Relaxed structures from a DFT study of C on B's site beside P on N's site in free-standing monolayer h-BN

They can include metastable forms and reference structures, such as a clean host or a free molecule. Learned potentials proposed many of the starting structures, and made any amorphous part.

A slab (B80CN80P, charge +2, net moment 1 μB), relaxed in r2SCAN+rVV10:
162
Lattice="22.4948 0 0 -11.2474 19.4811 0 0 0 16" pbc="T T F"
N 11.248 3.606 7.145
B 9.999 4.327 7.144
B 12.497 4.327 7.146
N 9.998 5.77 7.139
N 12.498 5.77 7.141
B 8.748 6.492 7.146
B 11.248 6.492 7.137
B 13.748 6.492 7.148
N 8.748 7.935 7.143
N 11.248 7.934 7.136
N 13.748 7.935 7.145
B 9.999 8.654 7.138
B 12.497 8.654 7.139
N 9.998 10.097 7.142
N 12.498 10.097 7.142
B 11.248 10.816 7.146
B 7.493 0.001 7.21
B 9.997 -0.001 7.175
B 12.499 -0.001 7.177
B 15.003 0.001 7.216
N 7.498 1.442 7.194
N 9.998 1.442 7.163
N 12.498 1.442 7.165
N 14.998 1.442 7.2
B 6.256 2.167 7.228
B 8.749 2.164 7.168
B 11.248 2.164 7.155
B 13.747 2.164 7.172
B 16.239 2.167 7.234
N 6.249 3.608 7.212
N 8.748 3.606 7.156
N 13.747 3.606 7.16
N 16.246 3.608 7.218
B 7.5 4.331 7.172
B 14.995 4.331 7.177
N 5.001 5.775 7.234
N 7.499 5.772 7.162
N 14.997 5.772 7.167
N 17.495 5.775 7.24
B 6.252 6.495 7.185
B 16.244 6.495 7.189
N -3.75 7.94 7.232
N 3.75 7.94 7.228
N 6.249 7.937 7.171
N 16.247 7.937 7.175
B -4.999 8.661 7.192
B -2.5 8.66 7.247
B 2.501 8.66 7.245
B 5 8.661 7.189
B 7.499 8.658 7.153
B 14.997 8.658 7.155
N -4.999 10.103 7.18
N -2.499 10.103 7.213
N 0 10.103 7.232
N 2.5 10.103 7.212
N 5 10.103 7.179
N 7.498 10.1 7.154
N 14.998 10.1 7.155
B -6.249 10.822 7.167
B -3.749 10.826 7.191
B -1.249 10.825 7.214
B 1.25 10.825 7.213
B 3.75 10.826 7.19
B 6.25 10.822 7.166
B 8.747 10.817 7.151
B 13.749 10.817 7.151
N -6.25 12.267 7.173
N -3.75 12.269 7.185
N -1.25 12.269 7.196
N 1.251 12.269 7.196
N 3.751 12.269 7.186
N 6.251 12.267 7.174
N 8.748 12.261 7.164
N 11.248 12.259 7.16
N 13.748 12.261 7.163
B -5 12.989 7.184
B -2.501 12.99 7.19
B 0 12.991 7.194
B 2.502 12.99 7.191
B 5.001 12.989 7.185
B 7.5 12.984 7.18
B 9.998 12.973 7.176
B 12.498 12.973 7.175
B 14.996 12.984 7.178
N -7.502 14.43 7.207
N -5.004 14.434 7.198
N -2.502 14.434 7.191
N 0.001 14.434 7.189
N 2.503 14.434 7.192
N 5.005 14.434 7.201
N 7.503 14.43 7.21
N 9.998 14.42 7.217
N 12.498 14.42 7.216
B 8.75 15.14 7.243
B 13.745 15.14 7.24
B -6.253 15.152 7.22
B -3.752 15.155 7.2
B -1.25 15.154 7.189
B 1.251 15.154 7.19
B 3.753 15.155 7.203
B 6.254 15.152 7.224
N -3.756 16.599 7.211
N -1.252 16.597 7.188
N 1.253 16.597 7.189
N 3.757 16.599 7.215
B -5.004 17.318 7.244
B -2.503 17.318 7.196
B 0 17.318 7.184
B 2.504 17.318 7.199
B 5.005 17.318 7.25
N -2.505 18.761 7.19
N 0.001 18.76 7.176
N 2.506 18.761 7.194
B 4.991 0.003 7.322
B 17.505 0.003 7.329
N 5.003 1.443 7.297
N 17.493 1.443 7.304
B 5.006 4.335 7.268
B 17.49 4.335 7.274
B -3.754 6.502 7.274
B 3.755 6.502 7.27
N -1.249 7.937 7.303
N 1.25 7.937 7.301
B 0 8.662 7.281
B 11.248 15.119 7.257
N -8.758 16.593 7.317
N -6.261 16.6 7.263
N 6.262 16.6 7.268
N 8.759 16.593 7.32
B -7.505 17.314 7.335
B 7.506 17.314 7.339
N -5.013 18.762 7.254
N 5.014 18.762 7.26
B 3.779 2.176 7.409
B 18.717 2.176 7.416
N 3.756 3.614 7.381
N 18.74 3.614 7.388
N -2.504 5.782 7.371
N 2.505 5.782 7.367
B -1.251 6.499 7.392
B 1.252 6.499 7.39
N 11.248 16.569 7.364
B 10.008 17.269 7.419
B 12.488 17.269 7.418
N -7.528 18.763 7.417
N 7.529 18.762 7.423
B 2.519 4.353 7.477
B 19.977 4.353 7.481
N 0.001 5.771 7.49
B 2.502 0.011 7.597
B 19.995 0.011 7.602
N 2.534 1.449 7.622
N 19.962 1.449 7.627
N -1.277 3.638 7.733
N 1.278 3.638 7.73
B 0.001 4.348 7.683
N -10.05 18.728 7.658
N 10.051 18.728 7.66
C 11.248 19.317 7.933
B 1.398 2.238 7.964
B 21.098 2.238 7.967
P 0.002 1.357 8.864

A slab (B80CN80P, charge +1), relaxed in r2SCAN+rVV10:
162
Lattice="22.4948 0 0 -11.2474 19.4811 0 0 0 16" pbc="T T F"
B 11.248 2.164 7.146
N 8.747 3.606 7.139
N 11.248 3.605 7.109
N 13.749 3.606 7.136
B 9.999 4.328 7.104
B 12.497 4.328 7.101
N 7.498 5.771 7.14
N 9.998 5.77 7.079
N 12.498 5.769 7.072
N 14.998 5.77 7.123
B 8.749 6.492 7.099
B 11.248 6.491 7.065
B 13.747 6.492 7.083
N 8.748 7.934 7.092
N 11.248 7.934 7.059
N 13.748 7.934 7.069
N 16.247 7.936 7.127
B 7.499 8.656 7.127
B 9.998 8.653 7.077
B 12.498 8.653 7.064
B 14.997 8.656 7.092
N -4.999 10.103 7.146
N 7.498 10.1 7.139
N 9.998 10.098 7.096
N 12.498 10.098 7.079
N 14.997 10.1 7.096
B -6.249 10.822 7.126
B 8.748 10.816 7.132
B 11.248 10.814 7.103
B 13.748 10.816 7.099
N -6.251 12.267 7.149
N 11.248 12.26 7.149
N 13.747 12.262 7.137
B 9.997 0.001 7.2
B 12.499 0 7.207
N 7.497 1.443 7.223
N 9.997 1.442 7.168
N 12.498 1.442 7.172
N 14.999 1.442 7.234
B 8.75 2.165 7.173
B 13.745 2.165 7.177
N 6.248 3.608 7.235
N 16.247 3.607 7.232
B 7.501 4.33 7.166
B 14.995 4.33 7.158
N 17.496 5.774 7.24
B 6.252 6.496 7.182
B 16.244 6.495 7.158
N -3.75 7.939 7.228
N 6.249 7.937 7.163
B -5 8.66 7.162
B 5.001 8.661 7.202
N -2.499 10.102 7.215
N 2.5 10.103 7.248
N 5 10.103 7.196
B -3.75 10.825 7.177
B -1.25 10.826 7.231
B 1.25 10.826 7.249
B 3.75 10.825 7.223
B 6.25 10.822 7.177
N -3.751 12.269 7.179
N -1.25 12.269 7.215
N 1.251 12.269 7.235
N 3.752 12.269 7.229
N 6.251 12.267 7.205
N 8.748 12.261 7.174
B -5.001 12.988 7.177
B -2.5 12.99 7.201
B 0 12.99 7.227
B 2.501 12.99 7.238
B 5.001 12.988 7.233
B 7.5 12.982 7.214
B 9.997 12.972 7.191
B 12.498 12.972 7.172
B 14.996 12.983 7.166
N -7.504 14.431 7.225
N -5.005 14.435 7.212
N -2.503 14.434 7.213
N 0 14.434 7.228
N 2.503 14.434 7.249
N 12.497 14.421 7.247
B -6.252 15.152 7.247
B -3.752 15.154 7.225
B -1.251 15.155 7.223
B 1.251 15.154 7.241
N -3.757 16.599 7.25
N -1.252 16.598 7.227
N 1.253 16.598 7.242
B -2.502 17.318 7.235
B 0 17.318 7.226
N -2.506 18.761 7.226
N 0 18.761 7.209
N 2.506 18.761 7.244
B 7.494 0.001 7.251
B 15.001 0.001 7.27
B 6.257 2.168 7.266
B 16.238 2.168 7.273
B 5.007 4.336 7.304
B 17.488 4.336 7.297
N 5 5.774 7.258
B -3.755 6.502 7.287
B 3.756 6.503 7.307
N -1.249 7.937 7.335
N 1.25 7.937 7.348
N 3.751 7.94 7.259
B -2.5 8.661 7.257
B 0 8.663 7.318
B 2.501 8.662 7.284
N 0 10.102 7.263
N 5.005 14.434 7.266
N 7.504 14.43 7.272
N 9.998 14.42 7.265
B 8.75 15.138 7.309
B 11.248 15.117 7.31
B 13.745 15.139 7.278
B 3.752 15.154 7.269
B 6.252 15.151 7.297
N -6.262 16.6 7.311
N 3.757 16.599 7.287
B -5.004 17.318 7.293
B 2.502 17.318 7.259
B 5.003 17.318 7.329
N -5.014 18.762 7.308
N 5.014 18.762 7.335
B 4.993 0.003 7.386
B 17.502 0.003 7.407
N 5.003 1.443 7.358
N 17.493 1.443 7.37
N 3.756 3.614 7.441
N 18.739 3.614 7.44
N -2.504 5.782 7.412
N 2.505 5.782 7.423
B -1.252 6.502 7.438
B 1.252 6.502 7.445
N -8.759 16.593 7.379
N 6.262 16.6 7.353
N 8.759 16.592 7.406
N 11.248 16.568 7.44
B -7.504 17.313 7.397
B 7.504 17.312 7.428
B 3.781 2.177 7.477
B 18.715 2.177 7.484
B 2.521 4.356 7.541
B 19.975 4.356 7.538
B 10.007 17.267 7.505
B 12.488 17.268 7.493
N -7.528 18.762 7.491
N 7.528 18.762 7.514
N 0 5.773 7.552
B 2.503 0.011 7.677
B 19.992 0.012 7.69
N 2.536 1.45 7.701
N 19.96 1.45 7.71
N -10.049 18.727 7.742
N 10.051 18.727 7.749
N -1.278 3.641 7.806
N 1.279 3.641 7.805
B 0 4.351 7.753
B 1.401 2.242 8.041
B 21.096 2.243 8.045
C 11.249 19.315 8.018
P 0.003 1.362 8.941

A slab (B80CN80P, net moment 1 μB), relaxed in r2SCAN+rVV10:
162
Lattice="22.4948 0 0 -11.2474 19.4811 0 0 0 16" pbc="T T F"
B 7.49 0 7.124
B 9.995 0 7.084
B 12.5 0 7.089
B 15.006 0 7.137
N 7.494 1.443 7.121
N 9.996 1.443 7.08
N 12.499 1.443 7.085
N 15.002 1.443 7.135
B 8.745 2.163 7.096
B 11.248 2.163 7.079
B 13.75 2.163 7.107
N 8.746 3.607 7.097
N 11.248 3.606 7.08
N 13.75 3.607 7.107
B 7.496 4.328 7.131
B 9.997 4.327 7.087
B 12.499 4.327 7.092
B 14.999 4.328 7.144
N 7.497 5.771 7.131
N 9.997 5.77 7.091
N 12.498 5.77 7.095
N 14.999 5.771 7.142
B 8.747 6.492 7.108
B 11.248 6.491 7.092
B 13.748 6.492 7.115
N 8.747 7.935 7.109
N 11.248 7.934 7.096
N 13.748 7.935 7.114
B 7.498 8.657 7.128
B 9.998 8.656 7.103
B 12.498 8.656 7.105
B 14.998 8.657 7.133
N 7.498 10.1 7.126
N 9.998 10.099 7.111
N 12.498 10.098 7.112
N 14.998 10.1 7.128
B -6.248 10.823 7.14
B 6.249 10.823 7.14
B 8.748 10.82 7.122
B 11.248 10.819 7.119
B 13.748 10.82 7.122
N -6.249 12.266 7.134
N -3.749 12.267 7.148
N 6.249 12.266 7.138
N 8.748 12.263 7.137
N 11.248 12.262 7.142
N 13.748 12.263 7.135
B -7.499 12.987 7.141
B -5 12.989 7.136
B -2.5 12.99 7.145
B 2.5 12.99 7.148
B 5 12.989 7.142
B 7.499 12.987 7.145
N -5.001 14.432 7.132
N -2.501 14.433 7.123
N 0 14.433 7.125
N 2.501 14.433 7.129
N 5.002 14.433 7.141
B -3.751 15.154 7.124
B -1.25 15.154 7.115
B 1.251 15.154 7.118
B 3.752 15.154 7.133
N -3.754 16.597 7.121
N -1.251 16.597 7.098
N 1.252 16.597 7.103
N 3.754 16.597 7.132
B -2.503 17.318 7.104
B 0 17.318 7.093
B 2.503 17.318 7.112
N -2.505 18.761 7.096
N 0 18.761 7.083
N 2.506 18.761 7.106
B 4.983 -0.001 7.241
N 4.995 1.443 7.238
B 6.245 2.164 7.173
B 16.25 2.164 7.188
N 6.245 3.608 7.176
N 16.25 3.608 7.191
N 4.998 5.774 7.23
N 17.497 5.774 7.242
B 6.248 6.494 7.169
B 16.247 6.494 7.18
N -3.749 7.94 7.241
N 3.749 7.94 7.234
N 6.248 7.937 7.155
N 16.248 7.937 7.163
B -4.999 8.66 7.188
B 4.999 8.66 7.182
N -4.998 10.102 7.164
N -2.499 10.103 7.21
N 0 10.103 7.234
N 2.499 10.103 7.208
N 4.999 10.103 7.161
B -3.749 10.824 7.173
B -1.249 10.825 7.204
B 1.25 10.825 7.204
B 3.749 10.824 7.173
N -1.25 12.268 7.165
N 1.25 12.268 7.166
N 3.75 12.268 7.151
B 0 12.99 7.152
B 9.998 12.982 7.159
B 12.498 12.982 7.157
N -7.5 14.43 7.16
N 7.501 14.43 7.168
N 9.997 14.423 7.209
N 12.498 14.423 7.206
B 8.75 15.149 7.215
B 13.745 15.149 7.209
B -6.252 15.154 7.155
B 6.252 15.154 7.165
N -6.255 16.597 7.179
N 6.256 16.597 7.191
B -5.005 17.318 7.154
B 5.006 17.318 7.167
N -5.011 18.761 7.163
N 5.012 18.761 7.178
B 17.512 -0.001 7.256
N 17.501 1.443 7.253
B 4.999 4.331 7.254
B 17.497 4.331 7.268
B -3.751 6.499 7.287
B 3.751 6.499 7.277
N -1.249 7.938 7.322
N 1.249 7.938 7.32
B -2.498 8.66 7.258
B 0 8.661 7.296
B 2.499 8.66 7.254
B 11.248 15.139 7.26
N -8.751 16.592 7.271
N 8.752 16.592 7.279
B -7.505 17.317 7.256
B 7.506 17.317 7.268
N -7.519 18.76 7.323
N 7.52 18.76 7.336
B 3.757 2.167 7.375
B 18.739 2.167 7.389
N 3.752 3.613 7.372
N 18.744 3.613 7.385
N -2.502 5.782 7.389
N 2.503 5.781 7.38
B -1.249 6.498 7.413
B 1.25 6.498 7.409
N 11.248 16.574 7.374
B 10.002 17.296 7.403
B 12.493 17.296 7.399
B -2.51 4.345 7.49
B 2.51 4.345 7.481
N 0.001 5.773 7.51
B -8.767 19.478 7.502
B 8.768 19.478 7.512
N 2.517 1.449 7.574
N 19.979 1.449 7.584
N -10.019 18.73 7.566
N 10.02 18.73 7.571
N -1.273 3.635 7.736
N 1.275 3.635 7.73
B 0.001 4.34 7.694
C 11.249 19.377 7.829
B 1.371 2.219 7.966
B 21.127 2.219 7.972
P 0.003 1.323 8.921

A slab (B80CN80P, charge +1), relaxed in HSE06:
162
Lattice="22.4557 0 0 -11.2278 19.4472 0 0 0 16" pbc="T T F"
N 8.733 7.921 7.145
N 11.228 7.92 7.145
B 7.486 8.641 7.149
B 9.981 8.638 7.139
N 7.485 10.082 7.137
N 9.98 10.079 7.135
B 8.733 10.797 7.134
B 11.228 10.794 7.148
N 8.733 12.24 7.143
B 9.979 0.001 7.235
B 12.477 0.001 7.214
B 14.975 0.001 7.235
N 7.485 1.44 7.245
N 9.98 1.44 7.213
N 12.476 1.44 7.2
N 14.971 1.44 7.222
B 8.736 2.161 7.214
B 11.228 2.161 7.196
B 13.72 2.162 7.202
N 6.238 3.601 7.235
N 8.733 3.6 7.191
N 11.228 3.6 7.181
N 13.723 3.601 7.191
N 16.217 3.602 7.248
B 7.489 4.323 7.198
B 9.981 4.321 7.176
B 12.474 4.321 7.177
B 14.966 4.324 7.21
N 4.992 5.765 7.245
N 7.485 5.761 7.179
N 9.98 5.76 7.16
N 12.475 5.76 7.163
N 14.97 5.762 7.202
B 6.241 6.485 7.195
B 8.734 6.481 7.159
B 11.228 6.48 7.154
B 13.721 6.481 7.174
B 16.214 6.486 7.234
N 3.744 7.927 7.248
N 6.238 7.923 7.173
N 13.723 7.921 7.164
N 16.217 7.924 7.221
B 4.992 8.646 7.196
B 12.475 8.638 7.152
B 14.969 8.642 7.188
N -4.991 10.086 7.246
N 4.991 10.086 7.179
N 12.476 10.079 7.156
N 14.971 10.082 7.191
B -6.239 10.803 7.223
B 3.743 10.806 7.21
B 6.238 10.803 7.153
B 13.723 10.796 7.18
N -6.239 12.245 7.242
N 3.745 12.248 7.201
N 6.24 12.246 7.156
N 11.228 12.237 7.162
N 13.724 12.239 7.201
B 9.98 12.949 7.166
B 12.477 12.948 7.196
B 2.496 12.968 7.23
B 4.992 12.966 7.182
B 7.486 12.959 7.161
B 14.97 12.958 7.237
N 2.499 14.409 7.226
N 4.996 14.41 7.2
N 7.49 14.405 7.2
N 9.98 14.395 7.21
N 12.476 14.394 7.237
B 1.249 15.128 7.245
B 3.745 15.128 7.217
B 6.241 15.125 7.223
B 8.735 15.112 7.239
N 1.25 16.569 7.236
N 3.751 16.57 7.229
B 0 17.288 7.246
B 2.498 17.288 7.227
N 0 18.728 7.229
N 2.501 18.729 7.219
B 7.482 0.001 7.276
B 17.472 0.003 7.344
N 4.994 1.44 7.327
N 17.461 1.44 7.321
B 6.247 2.164 7.263
B 16.208 2.164 7.257
B 4.999 4.329 7.281
B 17.456 4.33 7.308
N 17.463 5.766 7.287
B -3.751 6.493 7.332
B 3.749 6.492 7.285
N -3.745 7.928 7.306
B -4.993 8.647 7.255
B -2.497 8.648 7.331
B 2.496 8.648 7.285
N -2.496 10.087 7.308
N 0 10.087 7.32
N 2.496 10.086 7.256
B -3.744 10.807 7.276
B -1.248 10.808 7.312
B 1.248 10.808 7.282
N -3.744 12.248 7.278
N -1.248 12.248 7.299
N 1.249 12.248 7.265
B -4.992 12.965 7.271
B -2.496 12.968 7.293
B 0 12.968 7.28
N -7.489 14.404 7.273
N -4.995 14.409 7.296
N -2.498 14.409 7.297
N 0 14.409 7.271
B -6.241 15.124 7.303
B -3.745 15.127 7.303
B -1.248 15.128 7.283
B 11.228 15.09 7.263
B 13.722 15.111 7.282
N -6.25 16.57 7.34
N -3.75 16.57 7.31
N -1.25 16.569 7.273
N 6.251 16.571 7.277
N 8.743 16.563 7.329
B -4.994 17.287 7.328
B -2.497 17.288 7.284
B 4.995 17.288 7.261
N -5.004 18.729 7.322
N -2.501 18.728 7.265
N 5.005 18.729 7.274
B 4.984 0.003 7.367
B 3.773 2.172 7.422
B 18.681 2.173 7.432
N 3.749 3.607 7.389
N 18.706 3.607 7.411
N -2.501 5.773 7.417
N 2.5 5.772 7.384
B -1.25 6.491 7.443
B 1.25 6.491 7.423
N -1.247 7.925 7.379
N 1.248 7.924 7.353
B 0 8.649 7.355
N 11.228 16.539 7.37
N -8.743 16.563 7.351
B 9.989 17.237 7.428
B 12.466 17.237 7.432
B -7.491 17.282 7.384
B 7.491 17.282 7.352
N 7.516 18.729 7.44
B 2.515 4.347 7.484
B 19.939 4.347 7.506
N 0 5.761 7.522
N -7.516 18.73 7.454
B 2.496 0.011 7.611
B 19.959 0.01 7.614
N 2.529 1.446 7.627
N 19.925 1.445 7.637
N -1.274 3.63 7.741
N 1.275 3.631 7.732
B 0 4.34 7.694
N -10.036 18.694 7.665
N 10.034 18.694 7.668
C 11.228 19.278 7.935
B 1.395 2.235 7.962
B 21.06 2.234 7.969
P 0.002 1.353 8.866

A slab (B80CN80P, net moment 1 μB), relaxed in HSE06:
162
Lattice="22.4557 0 0 -11.2278 19.4472 0 0 0 16" pbc="T T F"
B 7.476 0 7.125
B 9.978 0 7.08
B 12.478 0 7.085
B 14.979 0 7.136
N 7.48 1.44 7.127
N 9.979 1.44 7.082
N 12.477 1.44 7.087
N 14.975 1.44 7.14
B 8.73 2.16 7.104
B 11.228 2.159 7.084
B 13.726 2.16 7.113
N 8.73 3.6 7.111
N 11.228 3.6 7.092
N 13.725 3.6 7.12
B 7.483 4.321 7.149
B 9.979 4.32 7.102
B 12.476 4.32 7.107
N 9.98 5.76 7.111
N 12.476 5.76 7.114
B 8.732 6.481 7.129
B 11.228 6.48 7.112
B 13.724 6.481 7.135
N 8.732 7.921 7.131
N 11.228 7.92 7.117
N 13.724 7.921 7.133
B 7.485 8.642 7.148
B 9.98 8.641 7.123
B 12.476 8.641 7.124
N 7.485 10.083 7.142
N 9.98 10.081 7.126
N 12.476 10.081 7.126
N 14.971 10.082 7.141
B 8.733 10.802 7.135
B 11.228 10.801 7.131
B 13.723 10.801 7.134
N -6.238 12.245 7.141
N 6.238 12.245 7.144
N 8.732 12.242 7.143
N 11.228 12.24 7.149
N 13.724 12.241 7.142
B -7.486 12.964 7.146
B -4.991 12.966 7.141
B -2.495 12.967 7.147
B 2.496 12.967 7.149
B 4.991 12.966 7.144
B 7.486 12.964 7.149
N -4.993 14.407 7.134
N -2.496 14.407 7.121
N 0 14.407 7.119
N 2.497 14.408 7.123
N 4.993 14.407 7.138
B -3.745 15.128 7.123
B -1.248 15.128 7.109
B 1.249 15.128 7.11
B 3.745 15.128 7.127
N -3.747 16.568 7.118
N -1.249 16.568 7.09
N 1.249 16.568 7.092
N 3.748 16.569 7.124
B -2.499 17.288 7.098
B 0 17.288 7.084
B 2.499 17.288 7.104
N -2.501 18.728 7.093
N 0 18.728 7.075
N 2.501 18.728 7.1
B 4.974 -0.001 7.247
N 4.986 1.441 7.248
B 6.234 2.16 7.184
B 16.221 2.16 7.198
N 6.234 3.601 7.193
N 16.221 3.601 7.207
B 14.973 4.321 7.16
N 7.484 5.761 7.153
N 14.972 5.761 7.162
B 6.237 6.483 7.192
B 16.219 6.483 7.2
N 6.237 7.923 7.178
N 16.219 7.923 7.182
B -4.99 8.645 7.205
B 4.99 8.645 7.202
B 14.971 8.642 7.15
N -4.99 10.085 7.177
N -2.494 10.085 7.222
N 0 10.085 7.247
N 2.495 10.085 7.222
N 4.99 10.085 7.177
B -6.238 10.804 7.151
B -3.742 10.805 7.183
B -1.247 10.806 7.213
B 1.248 10.806 7.214
B 3.742 10.806 7.184
B 6.238 10.804 7.152
N -3.743 12.246 7.153
N -1.248 12.246 7.168
N 1.248 12.246 7.169
N 3.743 12.246 7.155
B 0 12.967 7.152
B 9.98 12.96 7.163
B 12.476 12.96 7.162
N -7.487 14.405 7.163
N 7.487 14.405 7.167
N 9.98 14.398 7.207
N 12.476 14.398 7.206
B -6.241 15.127 7.157
B 6.241 15.128 7.161
B 8.735 15.122 7.213
B 13.721 15.122 7.21
N -6.244 16.569 7.18
N 6.245 16.569 7.187
B -4.997 17.288 7.154
B 4.997 17.288 7.162
N -5.003 18.728 7.165
N 5.003 18.729 7.176
B 17.482 -0.001 7.258
N 17.469 1.441 7.262
B 4.99 4.324 7.273
B 17.466 4.324 7.286
N 4.99 5.764 7.253
N 17.466 5.764 7.262
B -3.745 6.488 7.307
B 3.745 6.488 7.301
N -3.743 7.926 7.26
N -1.247 7.924 7.341
N 1.247 7.924 7.34
N 3.743 7.926 7.256
B -2.494 8.645 7.275
B 0 8.646 7.314
B 2.495 8.645 7.273
B 11.228 15.113 7.258
N -8.736 16.563 7.273
N 8.737 16.563 7.277
B -7.493 17.287 7.259
B 7.493 17.287 7.265
N -7.507 18.727 7.328
N 7.507 18.727 7.337
B 3.751 2.163 7.389
B 18.705 2.163 7.402
N 3.745 3.606 7.39
N 18.71 3.606 7.403
N -2.499 5.771 7.41
N 2.499 5.771 7.404
B -1.248 6.486 7.434
B 1.248 6.486 7.431
N 11.228 16.545 7.37
B 9.985 17.266 7.401
B 12.472 17.266 7.399
B -2.506 4.338 7.51
B 2.506 4.338 7.502
N 0 5.762 7.532
B -8.753 19.442 7.509
B 8.754 19.443 7.517
N 2.514 1.445 7.587
N 19.942 1.445 7.596
N -10.003 18.697 7.571
N 10.004 18.697 7.574
N 1.273 3.628 7.75
B 0 4.331 7.714
N -1.273 3.628 7.754
C 11.229 19.34 7.83
B 1.37 2.213 7.979
B 21.088 2.214 7.984
P 0.003 1.312 8.925

A slab (B80CN80P, charge -1), relaxed in r2SCAN+rVV10:
162
Lattice="22.4948 0 0 -11.2474 19.4811 0 0 0 16" pbc="T T F"
B 11.248 2.162 7.049
N 11.248 3.607 7.049
N 0.001 18.758 7.045
N 7.496 1.441 7.108
N 9.997 1.442 7.05
N 12.499 1.442 7.054
N 15 1.441 7.116
B 8.743 2.162 7.077
B 13.752 2.161 7.08
N 8.746 3.606 7.08
N 13.75 3.606 7.078
B 7.492 4.326 7.124
B 9.996 4.327 7.063
B 12.5 4.327 7.06
B 15.004 4.325 7.117
N 7.497 5.771 7.126
N 9.997 5.772 7.069
N 12.499 5.772 7.062
N 15 5.771 7.11
B 8.746 6.493 7.097
B 11.248 6.494 7.066
B 13.751 6.493 7.082
B 16.252 6.491 7.145
N 8.748 7.937 7.102
N 11.248 7.938 7.074
N 13.749 7.937 7.081
N 16.249 7.936 7.125
B -4.995 8.656 7.145
B 7.497 8.659 7.129
B 9.998 8.661 7.093
B 12.499 8.661 7.081
B 15 8.659 7.099
N -4.997 10.101 7.119
N 7.498 10.103 7.134
N 9.998 10.104 7.11
N 12.498 10.104 7.096
N 14.998 10.103 7.097
B -6.247 10.825 7.106
B -3.747 10.821 7.123
B 6.249 10.826 7.148
B 8.748 10.828 7.131
B 11.248 10.83 7.115
B 13.748 10.828 7.104
N -6.248 12.268 7.105
N -3.748 12.265 7.099
N -1.249 12.264 7.11
N 1.25 12.264 7.126
N 3.749 12.265 7.14
N 11.248 12.27 7.146
N 13.748 12.27 7.125
B -7.5 12.996 7.126
B -4.999 12.989 7.1
B -2.499 12.986 7.093
B 0.001 12.986 7.104
B 2.5 12.986 7.123
B 5 12.989 7.144
N -4.998 14.431 7.101
N -2.499 14.429 7.074
N 0.001 14.429 7.077
N 2.499 14.429 7.103
N 4.999 14.431 7.143
B -6.251 15.158 7.138
B -3.75 15.152 7.086
B -1.25 15.151 7.067
B 1.251 15.151 7.081
B 3.751 15.152 7.121
N -3.749 16.594 7.088
N -1.249 16.594 7.054
N 1.25 16.594 7.066
N 3.749 16.594 7.118
B -5.003 17.317 7.134
B -2.502 17.315 7.067
B 0.001 17.315 7.053
B 2.502 17.315 7.087
N -5.003 18.758 7.149
N -2.501 18.758 7.065
N 2.502 18.758 7.08
B -3.757 19.478 7.105
B -1.252 19.479 7.051
B 1.253 19.479 7.057
B 3.758 19.478 7.121
N 4.997 1.44 7.235
N 17.499 1.44 7.244
B 6.24 2.16 7.169
B 16.256 2.159 7.174
N 6.246 3.606 7.175
N 16.25 3.606 7.171
B 17.505 4.323 7.244
N 4.997 5.771 7.226
N 17.499 5.771 7.209
B -3.743 6.488 7.246
B 6.244 6.491 7.168
N -3.747 7.935 7.195
N 3.748 7.935 7.223
N 6.248 7.936 7.156
B -2.496 8.653 7.206
B 0 8.654 7.247
B 2.497 8.654 7.229
B 4.997 8.657 7.179
N -2.498 10.099 7.155
N 0 10.099 7.185
N 2.499 10.099 7.183
N 4.999 10.101 7.161
B -1.248 10.82 7.15
B 1.25 10.82 7.165
B 3.748 10.822 7.161
N 6.249 12.268 7.15
N 8.748 12.27 7.154
B 7.501 12.996 7.163
B 9.999 12.999 7.171
B 12.497 12.999 7.157
N -7.5 14.437 7.152
N 7.5 14.436 7.187
N 9.998 14.436 7.216
N 12.498 14.436 7.203
B -8.752 15.17 7.205
B 6.251 15.157 7.176
B 8.753 15.169 7.228
B 11.248 15.17 7.245
N -6.248 16.596 7.164
N 6.248 16.595 7.196
B -7.503 17.323 7.244
B 5.004 17.317 7.163
N 5.003 18.758 7.171
B -6.263 19.476 7.233
B 6.264 19.476 7.25
B 4.991 4.324 7.251
N -2.498 5.771 7.34
N 2.499 5.771 7.35
B 3.744 6.489 7.264
N -1.248 7.933 7.268
N 1.249 7.934 7.279
N -8.751 16.607 7.264
N 8.752 16.607 7.283
N 11.248 16.596 7.321
B 7.504 17.323 7.267
N -7.504 18.757 7.311
N 7.505 18.757 7.328
B 3.743 2.157 7.366
B 18.753 2.157 7.371
N 3.751 3.607 7.36
N 18.745 3.607 7.358
B -2.493 4.323 7.441
B 2.495 4.323 7.445
B -1.246 6.486 7.357
B 1.247 6.486 7.364
B -10.007 17.344 7.357
B 10.009 17.344 7.366
C 0.001 0.068 7.532
N 2.515 1.443 7.543
N 19.981 1.443 7.549
N 0 5.767 7.451
N -10.02 18.771 7.458
N 10.022 18.771 7.464
B -8.767 19.477 7.462
B 8.768 19.477 7.472
B 0 4.319 7.622
N -1.261 3.613 7.654
N 1.262 3.612 7.654
B 1.321 2.175 7.913
B 21.176 2.176 7.916
P 0.002 1.258 8.955
